Relaxed surfaces of Li4SrBaCaSi2N6 (C2)

Miller indices refer to the conventional cell with roughly a = 6.2 Å, b = 9.7 Å, c = 6.2 Å, beta = 90.3°. A slab's termination, or an adsorbate's site, needn't be the most stable one. Unless it was free, the lattice is the bulk crystal's, which may come from another functional.

A (111) slab (3 Ba, 3 Ca, 12 Li, 18 N, 6 Si and 3 Sr atoms), relaxed in r2SCAN with the first 15 atoms held:
45
Lattice="5.7656 0 0 2.4985 8.0614 0 0 0 26.4939" pbc="T T F"
Li 2.175 2.167 11.881
Ca 6.717 5.078 12.04
Li 5.666 8.06 12.116
N 3.389 4 12.161
N 5.946 2.544 12.272
Si 4.439 2.83 13.058
N 4.753 6.504 13.126
Sr 0.028 0.011 13.273
N 3.609 1.386 13.547
Si 3.725 5.191 13.563
N 2.191 5.677 14.214
Ba 1.581 2.997 14.517
Li 5.166 7.985 14.536
N 4.57 3.938 14.558
Li 6.019 5.973 14.613
Li 4.553 5.8 7.778
Ca 0.72 0.144 8.198
N 5.708 7.277 8.29
Li 5.495 3.229 8.36
N 2.666 5.904 8.35
N 4.702 1.739 9.049
Si 6.869 6.149 9.025
Sr 2.619 3.408 9.296
Si 3.625 0.45 9.496
N 6.062 4.659 9.481
N 2.125 1.011 10.187
Li 5.974 1.267 10.625
Li 5.159 3.271 10.614
Ba 4.072 6.33 10.569
N 7.031 7.284 10.552
N 1.001 0.702 15.992
Ca 4.156 1.592 15.993
Li 3.021 4.822 15.976
Li 2.177 6.932 15.98
N 6.016 7.224 16.354
Sr 5.558 4.653 17.145
Si 4.476 7.596 17.057
N 2.093 3.299 17.191
N 3.513 6.195 17.435
Si 1.135 1.864 17.473
N 5.271 2.201 17.965
Li 2.732 4.741 18.21
N 2.097 0.707 18.385
Li 3.349 2.282 18.474
Ba 7.518 7.866 18.873

A (101) slab (5 Ba, 5 Ca, 20 Li, 30 N, 10 Si and 5 Sr atoms), relaxed in r2SCAN with the first 25 atoms held:
75
Lattice="8.6982 0 0 0 9.7569 0 0 0 27.1465" pbc="T T F"
Li 0.974 1.722 11.522
Si 7.743 4.938 11.67
N 0.071 6.334 11.758
N 8.574 3.439 11.861
N 4.599 0.18 12.26
N 6.264 5.058 12.706
N 2.29 8.318 13.106
N 2.094 1.456 13.208
Si 3.121 0.059 13.297
Li 1.191 6.6 13.444
Li 1.093 3.157 13.531
Ba 4.349 3.015 13.573
Li 7.605 3.157 13.616
Ca 4.349 6.702 13.573
Sr 0 9.724 13.573
Li 7.507 6.6 13.702
Si 5.577 0.059 13.85
N 6.604 1.456 13.938
N 6.408 8.318 14.041
N 2.434 5.058 14.44
N 4.099 0.18 14.886
N 0.124 3.439 15.286
N 8.627 6.334 15.388
Si 0.955 4.938 15.477
Li 7.724 1.722 15.625
Ca 0.202 7.914 7.956
N 0.191 0.365 8.067
N 6.679 8.41 8.685
Sr 4.371 0.042 8.827
Ba 8.644 3.009 8.89
Si 7.426 0.196 9.014
Li 6.192 6.534 8.968
N 6.392 1.566 9.094
Li 5.743 3.335 9.431
N 2.084 8.428 9.43
Si 1.234 0.202 9.488
Li 3.371 2.92 9.5
Li 3.161 6.945 9.574
N 2.246 1.554 9.72
N 6.719 4.99 10.122
N 8.465 0.205 10.616
N 4.406 3.516 10.926
Si 5.259 4.997 11.137
N 4.227 6.385 11.057
Li 1.051 7.949 11.233
Li 3.388 1.614 11.336
Ba 6.618 7.894 11.33
Li 3.388 8.24 11.425
Ca 6.579 1.791 11.467
Sr 2.111 4.826 11.602
Sr 6.588 4.826 15.544
Ca 2.119 1.791 15.68
Li 5.31 8.24 15.721
Li 5.31 1.614 15.811
Ba 2.08 7.894 15.817
Li 7.647 7.949 15.913
Si 3.439 4.997 16.01
N 4.472 6.385 16.09
N 4.292 3.516 16.22
N 0.234 0.205 16.53
N 1.979 4.99 17.025
N 6.452 1.554 17.426
Li 5.327 2.92 17.646
Li 5.537 6.945 17.572
Si 7.464 0.202 17.659
Li 2.955 3.335 17.716
N 6.614 8.428 17.716
Si 1.272 0.196 18.132
N 2.306 1.566 18.053
Li 2.506 6.534 18.179
Sr 4.327 0.042 18.32
Ba 0.054 3.009 18.257
N 2.019 8.41 18.461
N 8.507 0.365 19.08
Ca 8.496 7.914 19.19

A (112) slab (4 Ba, 4 Ca, 16 Li, 24 N, 8 Si and 4 Sr atoms), relaxed in r2SCAN with the first 28 atoms held:
60
Lattice="5.7656 0 0 -0.7769 12.0818 0 0 0 26.0285" pbc="T T F"
Li 2.175 2.509 11.049
Si 0.45 9.281 10.977
N 1.478 10.665 10.997
Ba 4.071 6.895 11.155
N 0.181 2.736 11.543
N 1.295 7.77 11.504
Sr 0.028 0.015 11.653
N 4.681 9.525 11.752
N 3.389 4.147 11.917
Ca 0.951 5.205 12.158
Li 2.744 9.672 12.226
N 3.609 1.223 12.364
Si 4.439 2.747 12.378
Li 1.891 11.598 12.816
Li -0.1 7.995 13.212
Si 3.725 4.81 13.633
N 4.753 6.194 13.653
Li 4.673 10.12 13.705
Ba 1.581 2.424 13.811
N 4.57 3.299 14.16
N 2.679 10.347 14.199
Sr 2.526 7.626 14.309
N 2.191 5.055 14.408
N 0.122 11.758 14.573
Ca 4.227 0.735 14.814
Li 0.254 5.202 14.882
N 0.342 8.834 15.021
Si 1.172 10.358 15.035
Li 5.46 4.643 8.062
Ba 0.605 11.395 8.299
Li 4.628 7.341 8.422
N 4.676 3.059 8.484
Si 3.904 1.613 8.815
Sr 2.533 4.515 8.877
N 2.739 7.26 8.922
N 4.724 0.135 9.114
N 2.27 1.67 9.211
N 0.086 8.676 9.309
Li 0.422 2.079 9.45
N 0.314 5.751 9.509
Si 1.18 7.283 9.632
Ca 3.439 9.696 9.645
Li 5.115 3.967 10.242
Li 3.091 0.28 10.651
Li 5.123 7.228 15.346
Li 3.169 3.581 15.748
Si 1.134 0.323 16.314
N 2.174 1.723 16.457
Li 2.015 5.539 16.511
Ba 4.129 10.021 16.73
N 0.135 5.997 16.836
N 3.296 7.288 16.814
N 1.287 10.914 16.77
N 5.302 0.631 16.911
Sr 0.012 3.146 17.149
Si 4.256 5.931 17.187
Ca 1.151 8.082 17.24
Li 3.386 0.393 17.374
N 3.547 4.444 17.477
Li 2.857 2.818 17.89

A (001) slab (4 Ba, 4 Ca, 16 Li, 24 N, 8 Si and 4 Sr atoms), relaxed in r2SCAN:
60
Lattice="6.1457 0 0 0 9.7569 0 0 0 28.1424" pbc="T T F"
Sr 5.82 0.256 7.989
Li 2.464 2.304 8.404
Li 5.334 6.781 8.534
Li 2.1 7.879 8.735
Li 5.145 3.269 8.852
N 4.309 8.395 8.912
N 4.092 1.493 9.124
N 1.143 3.368 9.148
N 0.894 6.408 9.344
Si 3.594 9.713 9.815
Si 0.597 4.816 9.918
N 1.864 9.501 10.16
N 5.013 4.545 10.37
Ba 3.161 6.596 10.803
Ba 6.101 1.826 11.038
Ca 3.003 3.082 10.966
Ca 0.019 7.945 10.993
N 4.12 9.513 11.571
N 1.142 4.66 11.771
Si 2.386 9.629 12.008
Si 5.493 4.749 12.105
N 1.956 1.371 12.75
N 5.014 6.265 12.769
N 1.753 8.224 12.789
N 4.864 3.369 12.95
Li 0.827 6.529 13.247
Li 4 7.959 13.235
Li 3.863 1.722 13.376
Li 0.92 3.082 13.37
Sr 3.043 4.875 14.008
Sr 0.062 9.753 14.134
Li 5.388 6.601 14.766
Li 2.184 7.961 14.772
Li 2.277 1.65 14.895
Li 5.25 3.081 14.907
N 4.386 8.248 15.193
N 4.236 1.387 15.373
N 1.352 3.346 15.354
N 1.149 6.249 15.392
Si 3.757 9.627 16.037
Si 0.718 4.75 16.135
N 1.962 9.538 16.372
N 5.13 4.634 16.572
Ca 3.085 3.067 17.149
Ba 3.15 6.704 17.104
Ca 0.102 7.96 17.176
Ba 6.089 1.717 17.339
N 4.238 9.423 17.772
N 1.241 4.623 17.982
Si 2.508 9.695 18.224
Si 5.656 4.834 18.328
N 2.21 1.529 18.799
N 5.158 6.372 19.018
N 1.961 8.246 18.994
N 4.941 3.517 19.23
Li 4.105 8.148 19.29
Li 1.005 3.001 19.408
Li 3.916 1.903 19.608
Li 0.641 7.182 19.738
Sr 3.431 5.135 20.154
